Relaxed crystal structures

Re3As7 (Im-3m), relaxed in r2SCAN+rVV10:
{"group": "Im-3m", "cell": {"a": 8.767}, "sites": [["Re", "12e", 0.341, 0, 0], ["As", "12d", 0.25, 0, 0.5], ["As", "16f", 0.166, 0.166, 0.166]]}

Tc3As7 (Im-3m), relaxed in r2SCAN+rVV10:
{"group": "Im-3m", "cell": {"a": 8.738}, "sites": [["Tc", "12e", 0.3417, 0, 0], ["As", "12d", 0.25, 0, 0.5], ["As", "16f", 0.1658, 0.1658, 0.1658]]}

Os3Ge3As4 (Im-3m), relaxed in r2SCAN+rVV10:
{"group": "Im-3m", "cell": {"a": 8.704}, "sites": [["Os", "12e", 0.3374, 0, 0], ["Ge", "12d", 0.25, 0, 0.5], ["As", "16f", 0.1673, 0.1673, 0.1673]]}

Os3Ge3As4 (R-3m), no spin, relaxed in r2SCAN+rVV10:
{"group": "R-3m", "cell": {"a": 12.348, "c": 7.559}, "sites": [["Os", "18h", 0.1126, 0.8874, 0.2313], ["As", "18g", 0.2517, 0, 0.5], ["As", "6c", 0, 0, 0.3233], ["Ge", "18h", 0.8888, 0.1112, 0.1068]]}

Re2OsGeAs6 (I4/mmm), relaxed in r2SCAN+rVV10:
{"group": "I4/mmm", "cell": {"a": 8.714, "c": 8.846}, "sites": [["Os", "4e", 0, 0, 0.3402], ["Re", "8i", 0.3374, 0, 0], ["Ge", "4d", 0, 0.5, 0.25], ["As", "8j", 0.246, 0.5, 0], ["As", "16m", 0.166, 0.166, 0.1659]]}

Tc3Sb3As4 (Im-3m), relaxed in r2SCAN+rVV10:
{"group": "Im-3m", "cell": {"a": 9.054}, "sites": [["Tc", "12e", 0.3331, 0, 0], ["Sb", "12d", 0.25, 0, 0.5], ["As", "16f", 0.1632, 0.1632, 0.1632]]}

WRe16OsAs42 (Cm), relaxed in r2SCAN+rVV10:
{"group": "Cm", "cell": {"a": 21.483, "b": 12.419, "c": 7.588, "beta": 89.09}, "sites": [["Os", "2a", 0.4312, 0, 0.0641], ["W", "2a", 0.7804, 0, 0.4405], ["Re", "2a", 0.1134, 0, 0.7753], ["Re", "2a", 0.8874, 0, 0.2237], ["Re", "2a", 0.2201, 0, 0.5573], ["Re", "2a", 0.5537, 0, 0.909], ["Re", "4b", 0.0578, 0.1682, 0.2301], ["Re", "4b", 0.3898, 0.1726, 0.5552], ["Re", "4b", 0.7227, 0.1694, 0.894], ["Re", "4b", 0.9432, 0.1695, 0.7725], ["Re", "4b", 0.2751, 0.1701, 0.1034], ["Re", "4b", 0.6132, 0.175, 0.4461], ["As", "4b", 0.0008, 0.2506, 0.5014], ["As", "4b", 0.3335, 0.2502, 0.8302], ["As", "4b", 0.666, 0.2491, 0.1682], ["As", "4b", 0.0399, 0.375, 0.1842], ["As", "4b", 0.3753, 0.3744, 0.4989], ["As", "4b", 0.7074, 0.3743, 0.8306], ["As", "4b", 0.1255, 0.124, 0.5019], ["As", "4b", 0.4579, 0.1252, 0.8237], ["As", "4b", 0.7913, 0.1251, 0.1658], ["As", "2a", 0.1109, 0, 0.1118], ["As", "2a", 0.4472, 0, 0.4183], ["As", "2a", 0.7769, 0, 0.7789], ["As", "2a", 0.8891, 0, 0.8896], ["As", "2a", 0.2228, 0, 0.2216], ["As", "2a", 0.5566, 0, 0.5626], ["As", "2a", 0.0002, 0, 0.6679], ["As", "2a", 0.3266, 0, -0.0185], ["As", "2a", 0.6659, 0, 0.3424], ["As", "2a", -0.0006, 0, 0.3323], ["As", "2a", 0.3343, 0, 0.6511], ["As", "2a", 0.6658, 0, 1.0053], ["As", "4b", 0.0547, 0.1668, 0.8928], ["As", "4b", 0.3874, 0.162, 0.2147], ["As", "4b", 0.7227, 0.1667, 0.5579], ["As", "4b", 0.9448, 0.1678, 0.1104], ["As", "4b", 0.2783, 0.1674, 0.4413], ["As", "4b", 0.6109, 0.1632, 0.7833]]}

Re3As7 (Im-3m), no spin, relaxed in r2SCAN+rVV10:
{"group": "Im-3m", "cell": {"a": 8.768}, "sites": [["Re", "12e", 0.3407, 0, 0], ["As", "12d", 0.25, 0, 0.5], ["As", "16f", 0.166, 0.166, 0.166]]}

Re8OsSiAs20 (C2/m), relaxed in r2SCAN+rVV10:
{"group": "C2/m", "cell": {"a": 21.453, "b": 12.382, "c": 7.569, "beta": 89.22}, "sites": [["Os", "4i", 0.4357, 0, 0.0744], ["Si", "4i", 0.3299, 0, 0.9971], ["Re", "4i", 0.1137, 0, 0.7752], ["Re", "4i", 0.22, 0, 0.5577], ["Re", "8j", 0.0575, 0.1688, 0.2291], ["Re", "8j", 0.3882, 0.1735, 0.5547], ["Re", "8j", 0.2761, 0.1703, 0.1063], ["As", "4h", 0, 0.2512, 0.5], ["As", "8j", 0.3338, 0.2486, 0.832], ["As", "8j", 0.4572, 0.1251, 0.8209], ["As", "8j", 0.1254, 0.1249, 0.5024], ["As", "8j", 0.7915, 0.1244, 0.1669], ["As", "4i", 0.1115, 0, 0.1113], ["As", "4i", 0.4444, 0, 0.4284], ["As", "4i", 0.7752, 0, 0.7801], ["As", "4i", 0.0006, 0, 0.6679], ["As", "4i", 0.3338, 0, 0.6695], ["As", "8j", 0.055, 0.168, 0.8913], ["As", "8j", 0.3873, 0.1604, 0.2142], ["As", "8j", 0.7221, 0.1663, 0.5573]]}

Re17OsGeAs41 (Cm), relaxed in r2SCAN+rVV10:
{"group": "Cm", "cell": {"a": 21.479, "b": 12.409, "c": 7.579, "beta": 89.23}, "sites": [["Os", "2a", 0.4314, 0, 0.0676], ["Ge", "2a", 0.6654, 0, 0.0032], ["Re", "2a", 0.7801, 0, 0.4414], ["Re", "2a", 0.1134, 0, 0.7752], ["Re", "2a", 0.8863, 0, 0.2249], ["Re", "2a", 0.2201, 0, 0.5575], ["Re", "2a", 0.5514, 0, 0.905], ["Re", "4b", 0.0579, 0.1683, 0.2303], ["Re", "4b", 0.3895, 0.1732, 0.5558], ["Re", "4b", 0.7235, 0.1712, 0.8918], ["Re", "4b", 0.9431, 0.169, 0.7722], ["Re", "4b", 0.2754, 0.17, 0.1044], ["Re", "4b", 0.6132, 0.1746, 0.4471], ["As", "4b", 0.0008, 0.2507, 0.5017], ["As", "4b", 0.3336, 0.2504, 0.8307], ["As", "4b", 0.666, 0.2479, 0.1674], ["As", "4b", 0.0402, 0.3752, 0.1826], ["As", "4b", 0.3753, 0.3752, 0.4978], ["As", "4b", 0.7073, 0.3744, 0.8306], ["As", "4b", 0.1255, 0.1244, 0.5023], ["As", "4b", 0.4576, 0.1256, 0.8249], ["As", "4b", 0.7911, 0.1242, 0.1648], ["As", "2a", 0.1108, 0, 0.1117], ["As", "2a", 0.4463, 0, 0.4213], ["As", "2a", 0.7748, 0, 0.7789], ["As", "2a", 0.8886, 0, 0.8887], ["As", "2a", 0.2223, 0, 0.2214], ["As", "2a", 0.5563, 0, 0.5605], ["As", "2a", 0.0004, 0, 0.6688], ["As", "2a", 0.3268, 0, 0.9832], ["As", "2a", 0.6659, 0, 0.3379], ["As", "2a", 0.9995, 0, 0.3329], ["As", "2a", 0.3343, 0, 0.6528], ["As", "4b", 0.0551, 0.1677, 0.8924], ["As", "4b", 0.3876, 0.1629, 0.215], ["As", "4b", 0.7228, 0.1666, 0.5564], ["As", "4b", 0.9451, 0.1672, 0.1101], ["As", "4b", 0.2784, 0.1669, 0.4409], ["As", "4b", 0.6116, 0.1605, 0.7849]]}

MoRe16OsAs42 (Cm), relaxed in rev-vdW-DF2:
{"group": "Cm", "cell": {"a": 21.615, "b": 12.493, "c": 7.631, "beta": 89.54}, "sites": [["Os", "2a", 0.4346, 0, 0.0821], ["Mo", "2a", 0.5511, 0, 0.901], ["Re", "2a", 0.78, 0, 0.4403], ["Re", "2a", 0.1138, 0, 0.7754], ["Re", "2a", 0.8862, 0, 0.226], ["Re", "2a", 0.2202, 0, 0.5591], ["Re", "4b", 0.0581, 0.1682, 0.2296], ["Re", "4b", 0.3894, 0.1724, 0.5582], ["Re", "4b", 0.7227, 0.1696, 0.8937], ["Re", "4b", 0.9429, 0.1692, 0.7724], ["Re", "4b", 0.2755, 0.1702, 0.1048], ["Re", "4b", 0.6124, 0.1734, 0.4442], ["As", "4b", 0.0004, 0.2502, 0.5013], ["As", "4b", 0.3331, 0.2507, 0.8319], ["As", "4b", 0.666, 0.249, 0.167], ["As", "4b", 0.041, 0.3735, 0.1766], ["As", "4b", 0.3753, 0.3752, 0.4984], ["As", "4b", 0.7077, 0.3742, 0.8319], ["As", "4b", 0.1253, 0.1242, 0.5019], ["As", "4b", 0.4578, 0.1262, 0.8273], ["As", "4b", 0.7915, 0.1246, 0.1658], ["As", "2a", 0.1113, 0, 0.112], ["As", "2a", 0.4445, 0, 0.4304], ["As", "2a", 0.7767, 0, 0.7779], ["As", "2a", 0.889, 0, 0.8899], ["As", "2a", 0.2227, 0, 0.2227], ["As", "2a", 0.5566, 0, 0.5577], ["As", "2a", 0.0003, 0, 0.6683], ["As", "2a", 0.3287, 0, 0.9887], ["As", "2a", 0.6661, 0, 0.3378], ["As", "2a", 0.9995, 0, 0.332], ["As", "2a", 0.3339, 0, 0.6577], ["As", "2a", 0.6654, 0, 0.0007], ["As", "4b", 0.0551, 0.1663, 0.8914], ["As", "4b", 0.3876, 0.1645, 0.2181], ["As", "4b", 0.7224, 0.1661, 0.5571], ["As", "4b", 0.945, 0.1667, 0.1106], ["As", "4b", 0.278, 0.1669, 0.4426], ["As", "4b", 0.6105, 0.1646, 0.7812]]}

MoRe16OsAs42 (Cm), relaxed in r2SCAN+rVV10:
{"group": "Cm", "cell": {"a": 21.49, "b": 12.424, "c": 7.582, "beta": 89.3}, "sites": [["Os", "2a", 0.432, 0, 0.0735], ["Mo", "2a", 0.5515, 0, 0.9049], ["Re", "2a", 0.78, 0, 0.4408], ["Re", "2a", 0.1138, 0, 0.7752], ["Re", "2a", 0.8862, 0, 0.2255], ["Re", "2a", 0.2202, 0, 0.5579], ["Re", "4b", 0.0581, 0.1679, 0.2302], ["Re", "4b", 0.3894, 0.1732, 0.5568], ["Re", "4b", 0.7229, 0.1694, 0.8938], ["Re", "4b", 0.9429, 0.1688, 0.7724], ["Re", "4b", 0.2754, 0.1703, 0.1039], ["Re", "4b", 0.6129, 0.1743, 0.4454], ["As", "4b", 0.0005, 0.2505, 0.5015], ["As", "4b", 0.3333, 0.2507, 0.8313], ["As", "4b", 0.6661, 0.2491, 0.1675], ["As", "4b", 0.0411, 0.373, 0.1811], ["As", "4b", 0.3754, 0.3752, 0.4981], ["As", "4b", 0.7076, 0.3741, 0.8309], ["As", "4b", 0.1255, 0.1241, 0.5019], ["As", "4b", 0.4576, 0.1262, 0.8255], ["As", "4b", 0.7916, 0.1245, 0.1659], ["As", "2a", 0.1113, 0, 0.1118], ["As", "2a", 0.4457, 0, 0.4247], ["As", "2a", 0.7767, 0, 0.7781], ["As", "2a", 0.8891, 0, 0.8898], ["As", "2a", 0.2228, 0, 0.2217], ["As", "2a", 0.5566, 0, 0.5602], ["As", "2a", 0.0004, 0, 0.6681], ["As", "2a", 0.3275, 0, 0.984], ["As", "2a", 0.666, 0, 0.3402], ["As", "2a", 0.9995, 0, 0.3321], ["As", "2a", 0.3343, 0, 0.6538], ["As", "2a", 0.6656, 0, 0.0024], ["As", "4b", 0.0549, 0.1664, 0.892], ["As", "4b", 0.3876, 0.1633, 0.2161], ["As", "4b", 0.7225, 0.1662, 0.5574], ["As", "4b", 0.945, 0.1672, 0.1105], ["As", "4b", 0.2783, 0.1671, 0.4415], ["As", "4b", 0.6106, 0.1641, 0.7828]]}

MoRe2As7 (I4/mmm), no spin, relaxed in r2SCAN+rVV10:
{"group": "I4/mmm", "cell": {"a": 8.796, "c": 8.717}, "sites": [["Mo", "4e", 0, 0, 0.3387], ["Re", "8i", 0.3406, 0, 0], ["As", "4d", 0, 0.5, 0.25], ["As", "8j", 0.2483, 0.5, 0], ["As", "16m", 0.1659, 0.1659, 0.1655]]}
